Relaxed structures from a DFT study of SiI4 adsorbed on hydroxylated α-Al2O3(0001), with 15.3 bridging OH per nm²

They can include metastable forms and reference structures, such as a clean host or a free molecule. Learned potentials proposed many of the starting structures, and made any amorphous part.

The free adsorbate (4 I and 1 Si atoms), relaxed in r2SCAN+rVV10:
5
pbc="F F F"
Si 0 0 0
I -1.618 -1.081 -1.469
I 2.192 0.001 -1.066
I -0.697 2.297 0.425
I 0.122 -1.216 2.11

A slab (49 Al, 21 H, 4 I, 84 O and 1 Si atoms), relaxed in r2SCAN+rVV10 with the first 35 atoms held:
159
Lattice="12.5758 0 0 -6.2879 10.891 0 0 0 28" pbc="T T F"
Al 0.001 0 5
Al 8.085 1.556 5
Al 3.594 3.112 5
Al -0.897 4.668 5
Al 7.187 6.224 5
Al 2.696 7.78 5
Al -1.796 9.335 5
O 11.002 0.59 5.137
O 1.299 1.069 5.137
O 3.871 1.453 5.137
O 6.511 2.146 5.137
O 9.383 2.625 5.137
O -0.621 3.009 5.137
O 2.019 3.702 5.137
O 4.892 4.181 5.137
O 7.464 4.565 5.137
O -2.472 5.258 5.137
O 0.401 5.737 5.137
O 2.972 6.121 5.137
O 5.612 6.814 5.137
O -4.091 7.293 5.137
O -1.519 7.677 5.137
O 1.121 8.369 5.137
O 3.994 8.848 5.137
O 6.565 9.233 5.137
O -3.37 9.925 5.137
O -0.498 10.404 5.137
O 2.074 10.789 5.137
Al 5.391 1.038 6.002
Al 0.899 2.594 6.002
Al 8.984 4.149 6.002
Al 4.492 5.705 6.002
Al 0.001 7.261 6.002
Al -4.49 8.817 6.002
Al 3.594 10.373 6.002
Al 2.696 0.519 6.281
Al 10.78 2.075 6.282
Al 6.289 3.631 6.281
Al 1.797 5.187 6.282
Al -2.694 6.742 6.281
Al 5.39 8.299 6.281
Al 0.899 9.854 6.281
O 4.276 0.066 7.28
O 6.789 0.559 7.278
O 9.598 0.933 7.28
O -0.216 1.622 7.281
O 2.297 2.115 7.28
O 5.107 2.489 7.28
O 7.869 3.176 7.28
O 10.383 3.67 7.279
O 0.615 4.045 7.281
O 3.377 4.733 7.282
O 5.89 5.226 7.278
O 8.7 5.6 7.278
O -1.114 6.288 7.282
O 1.399 6.782 7.279
O 4.207 7.156 7.279
O 6.97 7.845 7.279
O -3.092 8.338 7.277
O -0.283 8.712 7.279
O 2.478 9.401 7.28
O 4.992 9.895 7.279
O -4.775 10.268 7.279
Al 7.188 6.222 8.149
Al 8.086 1.554 8.151
Al 3.595 3.11 8.153
Al -0.897 4.666 8.153
Al 2.696 7.779 8.151
Al -1.796 9.334 8.15
Al -6.287 10.89 8.151
Al 5.388 1.037 8.611
Al 0.896 2.594 8.613
Al 8.981 4.15 8.612
Al 4.488 5.706 8.611
Al -0.003 7.262 8.613
Al -4.494 8.818 8.611
Al 3.591 10.374 8.612
O 8.361 0.121 9.465
O 11.186 0.479 9.47
O 1.111 0.965 9.467
O 3.869 1.677 9.464
O 6.695 2.033 9.467
O 9.198 2.52 9.468
O -0.621 3.232 9.468
O 2.203 3.59 9.473
O 4.704 4.076 9.467
O 7.461 4.787 9.459
O -2.287 5.145 9.47
O 0.214 5.633 9.47
O 2.97 6.343 9.466
O 5.795 6.701 9.467
O 8.297 7.187 9.463
O -1.522 7.899 9.465
O 1.304 8.257 9.469
O 3.806 8.743 9.464
O 6.562 9.455 9.461
O -3.183 9.814 9.461
O -0.683 10.299 9.467
Al 2.697 0.517 10.383
Al 10.781 2.073 10.39
Al 6.29 3.628 10.383
Al 1.798 5.186 10.39
Al -2.697 6.74 10.389
Al 5.39 8.296 10.386
Al 0.899 9.852 10.389
Al 12.555 0.018 10.724
Al 8.063 1.576 10.723
Al 3.572 3.131 10.726
Al -0.92 4.69 10.726
Al 7.163 6.242 10.717
Al 2.673 7.801 10.721
Al -1.818 9.354 10.72
O 6.939 0.443 11.612
O 9.604 1.1 11.572
O -0.42 1.537 11.637
O 2.447 1.998 11.612
O 5.115 2.652 11.567
O 7.662 3.097 11.629
O -2.041 3.554 11.615
O 0.622 4.213 11.573
O 3.175 4.655 11.636
O 6.041 5.106 11.603
H 3.928 5.271 11.643
O 8.703 5.763 11.56
O -1.325 6.21 11.636
O 1.551 6.667 11.614
O 4.214 7.325 11.567
O 6.765 7.762 11.631
O -2.955 8.227 11.596
H 7.519 8.377 11.641
O -0.279 8.878 11.57
O 2.273 9.321 11.629
O 5.138 9.777 11.601
H 3.026 9.935 11.65
O -4.761 10.43 11.55
O -2.22 10.874 11.629
H 4.821 0.598 11.652
H 0.336 2.148 11.656
H 8.414 3.714 11.651
H -0.577 6.832 11.657
H 7.337 0.155 12.437
H 2.839 1.7 12.436
H -1.64 3.265 12.438
H 6.447 4.82 12.425
H 1.955 6.385 12.438
H -2.608 7.959 12.45
H 5.514 9.5 12.441
H 9.763 1.369 12.476
H 5.293 2.905 12.472
H 0.786 4.484 12.476
H 8.854 6.022 12.47
H 4.381 7.594 12.47
H -0.118 9.143 12.475
H -4.567 10.619 12.467
I 5.292 6.179 14.944
I -3.35 6.854 15.126
I 6.646 9.931 15.055
Si 7.021 7.644 15.837
I 6.944 7.621 18.274

A slab (49 Al, 21 H, 4 I, 84 O and 1 Si atoms), relaxed in r2SCAN+rVV10 with the first 35 atoms held:
159
Lattice="12.5758 0 0 -6.2879 10.891 0 0 0 28" pbc="T T F"
Al 0.001 0 5
Al 8.085 1.556 5
Al 3.594 3.112 5
Al -0.897 4.668 5
Al 7.187 6.224 5
Al 2.696 7.78 5
Al -1.796 9.335 5
O 11.002 0.59 5.137
O 1.299 1.069 5.137
O 3.871 1.453 5.137
O 6.511 2.146 5.137
O 9.383 2.625 5.137
O -0.621 3.009 5.137
O 2.019 3.702 5.137
O 4.892 4.181 5.137
O 7.464 4.565 5.137
O -2.472 5.258 5.137
O 0.401 5.737 5.137
O 2.972 6.121 5.137
O 5.612 6.814 5.137
O -4.091 7.293 5.137
O -1.519 7.677 5.137
O 1.121 8.369 5.137
O 3.994 8.848 5.137
O 6.565 9.233 5.137
O -3.37 9.925 5.137
O -0.498 10.404 5.137
O 2.074 10.789 5.137
Al 5.391 1.038 6.002
Al 0.899 2.594 6.002
Al 8.984 4.149 6.002
Al 4.492 5.705 6.002
Al 0.001 7.261 6.002
Al -4.49 8.817 6.002
Al 3.594 10.373 6.002
Al 2.696 0.519 6.281
Al 10.78 2.075 6.281
Al 6.289 3.631 6.281
Al 1.797 5.187 6.281
Al -2.694 6.743 6.282
Al 5.39 8.298 6.282
Al 0.899 9.854 6.281
O 4.275 0.065 7.282
O 6.788 0.558 7.279
O 9.598 0.933 7.279
O -0.217 1.621 7.28
O 2.297 2.114 7.277
O 5.106 2.489 7.278
O 7.869 3.177 7.281
O 10.382 3.671 7.278
O 0.614 4.045 7.278
O 3.377 4.734 7.279
O 5.891 5.227 7.279
O 8.7 5.601 7.279
O -1.115 6.289 7.281
O 1.399 6.783 7.279
O 4.208 7.156 7.28
O 6.97 7.845 7.282
O -3.092 8.338 7.28
O -0.284 8.712 7.28
O 2.479 9.4 7.281
O 4.992 9.894 7.279
O -4.775 10.267 7.28
Al 3.594 3.111 8.148
Al 8.086 1.554 8.151
Al -0.896 4.666 8.151
Al 7.188 6.222 8.152
Al 2.696 7.778 8.151
Al -1.795 9.334 8.153
Al -6.287 10.89 8.151
Al 5.387 1.038 8.611
Al 0.896 2.594 8.611
Al 8.982 4.15 8.611
Al 4.489 5.706 8.612
Al -0.003 7.261 8.612
Al -4.494 8.818 8.613
Al 3.59 10.372 8.612
O 8.36 0.12 9.465
O 11.185 0.476 9.469
O 1.11 0.962 9.464
O 3.868 1.675 9.462
O 6.696 2.033 9.466
O 9.197 2.52 9.466
O -0.625 3.231 9.46
O 2.206 3.592 9.459
O 4.705 4.076 9.463
O 7.463 4.789 9.461
O -2.288 5.145 9.47
O 0.212 5.632 9.464
O 2.97 6.343 9.465
O 5.795 6.701 9.472
O 8.298 7.189 9.47
O -1.521 7.9 9.466
O 1.304 8.257 9.468
O 3.806 8.743 9.467
O 6.563 9.454 9.467
O -3.187 9.813 9.473
O -0.685 10.3 9.469
Al 2.694 0.519 10.39
Al 10.781 2.073 10.386
Al 6.29 3.629 10.381
Al 1.797 5.183 10.385
Al -2.692 6.741 10.389
Al 5.389 8.296 10.39
Al 0.9 9.853 10.388
Al 12.553 0.019 10.722
Al 8.063 1.576 10.723
Al 3.573 3.131 10.717
Al -0.919 4.687 10.723
Al 7.166 6.243 10.723
Al 2.669 7.796 10.722
Al -1.819 9.357 10.726
O 6.94 0.443 11.614
H 4.817 0.609 11.648
O 9.605 1.099 11.569
O -0.421 1.542 11.627
O 2.433 2.005 11.589
H 0.334 2.155 11.64
O 5.115 2.654 11.557
O 7.663 3.097 11.627
O -2.041 3.553 11.614
H 8.416 3.711 11.65
O 0.625 4.205 11.55
O 3.169 4.647 11.633
O 6.044 5.105 11.603
O 8.707 5.766 11.569
O -1.318 6.208 11.633
O 1.543 6.664 11.606
H -0.562 6.819 11.649
O 4.21 7.325 11.572
O 6.762 7.761 11.637
O -2.941 8.222 11.616
O -0.277 8.879 11.57
O 2.272 9.319 11.63
O 5.142 9.777 11.614
H 3.025 9.933 11.65
O -4.771 10.436 11.574
O -2.22 10.88 11.636
H 3.919 5.265 11.661
H 7.516 8.376 11.658
H 7.345 0.156 12.436
H 2.786 1.758 12.447
H -1.633 3.259 12.432
H 6.44 4.797 12.422
H 1.91 6.38 12.447
H -2.536 7.929 12.436
H 5.543 9.493 12.438
H 9.77 1.363 12.473
H 5.278 2.893 12.469
H 0.826 4.42 12.462
H 8.874 6.023 12.476
H 4.343 7.619 12.473
H -0.103 9.137 12.474
H -4.612 10.714 12.476
I 4.958 5.723 14.934
I 3.928 1.872 14.98
I 1.108 4.721 15.205
Si 3.386 4.098 15.839
I 3.533 4.065 18.273

A slab (49 Al, 21 H, 4 I, 84 O and 1 Si atoms), relaxed in r2SCAN+rVV10 with the first 35 atoms held:
159
Lattice="12.5758 0 0 -6.2879 10.891 0 0 0 28" pbc="T T F"
Al 0.001 0 5
Al 8.085 1.556 5
Al 3.594 3.112 5
Al -0.897 4.668 5
Al 7.187 6.224 5
Al 2.696 7.78 5
Al -1.796 9.335 5
O 11.002 0.59 5.137
O 1.299 1.069 5.137
O 3.871 1.453 5.137
O 6.511 2.146 5.137
O 9.383 2.625 5.137
O -0.621 3.009 5.137
O 2.019 3.702 5.137
O 4.892 4.181 5.137
O 7.464 4.565 5.137
O -2.472 5.258 5.137
O 0.401 5.737 5.137
O 2.972 6.121 5.137
O 5.612 6.814 5.137
O -4.091 7.293 5.137
O -1.519 7.677 5.137
O 1.121 8.369 5.137
O 3.994 8.848 5.137
O 6.565 9.233 5.137
O -3.37 9.925 5.137
O -0.498 10.404 5.137
O 2.074 10.789 5.137
Al 5.391 1.038 6.002
Al 0.899 2.594 6.002
Al 8.984 4.149 6.002
Al 4.492 5.705 6.002
Al 0.001 7.261 6.002
Al -4.49 8.817 6.002
Al 3.594 10.373 6.002
Al 2.696 0.519 6.281
Al 10.78 2.075 6.282
Al 6.289 3.631 6.281
Al 1.797 5.187 6.281
Al -2.694 6.743 6.282
Al 5.391 8.299 6.282
Al 0.899 9.854 6.281
O 4.275 0.066 7.279
O 6.789 0.56 7.278
O 9.599 0.934 7.279
O -0.216 1.621 7.282
O 2.297 2.115 7.277
O 5.107 2.489 7.278
O 7.869 3.177 7.282
O 10.381 3.671 7.28
O 0.614 4.045 7.279
O 3.377 4.734 7.279
O 5.891 5.227 7.279
O 8.699 5.6 7.281
O -1.115 6.288 7.281
O 1.399 6.782 7.278
O 4.208 7.156 7.279
O 6.97 7.845 7.281
O -3.093 8.338 7.278
O -0.284 8.712 7.278
O 2.479 9.401 7.28
O 4.992 9.895 7.279
O -4.775 10.268 7.279
Al 3.594 3.111 8.148
Al -1.796 9.335 8.15
Al 8.086 1.554 8.151
Al -0.897 4.666 8.153
Al 7.187 6.222 8.152
Al 2.696 7.778 8.151
Al -6.286 10.89 8.153
Al 5.387 1.039 8.611
Al 0.895 2.594 8.611
Al 8.98 4.15 8.613
Al 4.489 5.706 8.611
Al -0.003 7.262 8.611
Al -4.493 8.818 8.612
Al 3.593 10.373 8.612
O 8.361 0.121 9.461
O 11.187 0.478 9.47
O 1.111 0.964 9.466
O 3.868 1.676 9.459
O 6.695 2.035 9.47
O 9.196 2.521 9.471
O -0.623 3.232 9.466
O 2.202 3.592 9.464
O 4.705 4.077 9.463
O 7.462 4.786 9.469
O -2.289 5.145 9.472
O 0.212 5.633 9.468
O 2.971 6.344 9.464
O 5.796 6.701 9.469
O 8.298 7.187 9.467
O -1.523 7.899 9.462
O 1.306 8.256 9.465
O 3.808 8.744 9.467
O 6.564 9.455 9.465
O -3.185 9.814 9.466
O -0.685 10.299 9.461
Al 2.697 0.518 10.386
Al 10.782 2.073 10.389
Al 6.285 3.629 10.389
Al 1.797 5.186 10.386
Al -2.694 6.742 10.39
Al 5.392 8.297 10.388
Al 0.9 9.851 10.381
Al 12.557 0.019 10.726
Al 8.063 1.573 10.723
Al 3.567 3.132 10.715
Al -0.921 4.689 10.726
Al 7.164 6.243 10.724
Al 2.673 7.8 10.722
Al -1.817 9.356 10.72
O 6.936 0.437 11.599
H 4.824 0.603 11.649
O 9.605 1.097 11.568
O -0.42 1.542 11.633
O 2.44 2.001 11.594
H 0.335 2.155 11.647
O 5.106 2.659 11.561
O 7.661 3.092 11.643
O -2.043 3.553 11.615
O 0.621 4.212 11.57
O 3.169 4.652 11.627
O 6.037 5.11 11.61
H 3.922 5.266 11.649
O 8.705 5.768 11.574
O -1.321 6.211 11.633
O 1.551 6.666 11.613
H -0.57 6.83 11.648
O 4.215 7.323 11.57
O 6.765 7.764 11.63
O -2.947 8.227 11.605
H 7.518 8.379 11.648
O -0.274 8.875 11.555
O 2.272 9.321 11.627
O 5.145 9.778 11.614
O -4.764 10.434 11.567
O -2.216 10.877 11.629
H 8.415 3.707 11.66
H 3.024 9.937 11.651
H 7.317 0.142 12.43
H 2.814 1.727 12.436
H -1.639 3.262 12.436
H 6.42 4.829 12.444
H 1.956 6.378 12.434
H -2.567 7.965 12.447
H 5.544 9.489 12.438
H 9.777 1.342 12.477
H 5.239 2.923 12.472
H 0.793 4.476 12.474
H 8.866 6.045 12.475
H 4.378 7.588 12.474
H -0.114 9.131 12.464
H -4.574 10.674 12.475
I 6.447 1.848 14.819
I -1.164 8.99 15.141
I 2.527 1.144 15.184
Si 4.765 0.413 15.846
I 4.937 0.527 18.276

A slab (49 Al, 21 H, 4 I, 84 O and 1 Si atoms), relaxed in r2SCAN+rVV10 with the first 35 atoms held:
159
Lattice="12.5758 0 0 -6.2879 10.891 0 0 0 28" pbc="T T F"
Al 0.001 0 5
Al 8.085 1.556 5
Al 3.594 3.112 5
Al -0.897 4.668 5
Al 7.187 6.224 5
Al 2.696 7.78 5
Al -1.796 9.335 5
O 11.002 0.59 5.137
O 1.299 1.069 5.137
O 3.871 1.453 5.137
O 6.511 2.146 5.137
O 9.383 2.625 5.137
O -0.621 3.009 5.137
O 2.019 3.702 5.137
O 4.892 4.181 5.137
O 7.464 4.565 5.137
O -2.472 5.258 5.137
O 0.401 5.737 5.137
O 2.972 6.121 5.137
O 5.612 6.814 5.137
O -4.091 7.293 5.137
O -1.519 7.677 5.137
O 1.121 8.369 5.137
O 3.994 8.848 5.137
O 6.565 9.233 5.137
O -3.37 9.925 5.137
O -0.498 10.404 5.137
O 2.074 10.789 5.137
Al 5.391 1.038 6.002
Al 0.899 2.594 6.002
Al 8.984 4.149 6.002
Al 4.492 5.705 6.002
Al 0.001 7.261 6.002
Al -4.49 8.817 6.002
Al 3.594 10.373 6.002
Al 2.696 0.519 6.281
Al 10.78 2.075 6.281
Al 6.289 3.631 6.281
Al 1.797 5.187 6.281
Al -2.694 6.743 6.281
Al 5.391 8.299 6.281
Al 0.899 9.854 6.281
O 4.275 0.065 7.281
O 6.788 0.558 7.278
O 9.598 0.933 7.279
O -0.216 1.621 7.28
O 2.297 2.114 7.277
O 5.106 2.489 7.278
O 7.869 3.177 7.28
O 10.382 3.671 7.278
O 0.615 4.045 7.278
O 3.377 4.734 7.278
O 5.891 5.227 7.278
O 8.7 5.601 7.279
O -1.115 6.289 7.281
O 1.399 6.783 7.278
O 4.208 7.156 7.279
O 6.97 7.845 7.282
O -3.092 8.338 7.28
O -0.284 8.712 7.28
O 2.479 9.401 7.28
O 4.992 9.894 7.279
O -4.775 10.267 7.28
Al 3.594 3.111 8.149
Al 2.696 7.778 8.15
Al 8.086 1.554 8.151
Al -0.896 4.666 8.152
Al 7.188 6.222 8.151
Al -1.795 9.334 8.153
Al -6.287 10.89 8.151
Al 5.386 1.038 8.611
Al 0.896 2.594 8.611
Al 8.982 4.15 8.611
Al 4.489 5.706 8.611
Al -0.003 7.261 8.611
Al -4.494 8.818 8.613
Al 3.59 10.373 8.611
O 8.36 0.12 9.464
O 11.185 0.476 9.468
O 1.111 0.963 9.465
O 3.867 1.675 9.461
O 6.696 2.033 9.466
O 9.197 2.52 9.466
O -0.625 3.231 9.461
O 2.206 3.592 9.461
O 4.705 4.076 9.463
O 7.463 4.788 9.461
O -2.288 5.146 9.471
O 0.212 5.631 9.465
O 2.97 6.343 9.463
O 5.796 6.701 9.471
O 8.298 7.189 9.47
O -1.521 7.9 9.466
O 1.303 8.258 9.466
O 3.806 8.744 9.465
O 6.563 9.454 9.468
O -3.187 9.813 9.472
O -0.686 10.301 9.469
Al 2.694 0.519 10.389
Al 10.781 2.073 10.386
Al 6.29 3.628 10.381
Al 1.797 5.184 10.385
Al -2.692 6.741 10.388
Al 5.388 8.295 10.389
Al 0.899 9.853 10.387
Al 12.553 0.019 10.723
Al 8.063 1.576 10.722
Al 3.573 3.132 10.717
Al -0.919 4.686 10.724
Al 7.166 6.242 10.722
Al 2.669 7.797 10.719
Al -1.819 9.358 10.726
O 6.94 0.443 11.613
O 9.604 1.099 11.568
O -0.422 1.541 11.627
O 2.435 2.004 11.592
H 0.333 2.155 11.64
O 5.115 2.652 11.557
O 7.662 3.097 11.627
O -2.041 3.553 11.614
H 8.415 3.711 11.65
O 0.626 4.204 11.552
O 3.17 4.649 11.634
O 6.042 5.105 11.6
O 8.707 5.765 11.569
O -1.318 6.208 11.634
O 1.542 6.666 11.601
H -0.56 6.818 11.649
O 4.209 7.325 11.567
O 6.761 7.759 11.641
O -2.941 8.222 11.615
O -0.278 8.88 11.57
O 2.271 9.319 11.629
O 5.141 9.777 11.612
H 3.025 9.933 11.65
O -4.77 10.435 11.573
O -2.221 10.88 11.636
H 4.816 0.609 11.65
H 3.921 5.267 11.659
H 7.514 8.374 11.661
H 7.344 0.156 12.435
H 2.795 1.755 12.446
H -1.636 3.261 12.434
H 6.431 4.801 12.424
H 1.906 6.386 12.445
H -2.535 7.931 12.435
H 5.538 9.493 12.439
H 9.77 1.362 12.473
H 5.278 2.893 12.469
H 0.824 4.416 12.465
H 8.875 6.02 12.475
H 4.342 7.605 12.472
H -0.105 9.142 12.474
H -4.606 10.709 12.475
I 5.071 5.968 14.907
I 3.9 2.159 15.053
I 1.178 5.116 15.143
Si 3.424 4.43 15.828
I 3.531 4.459 18.265
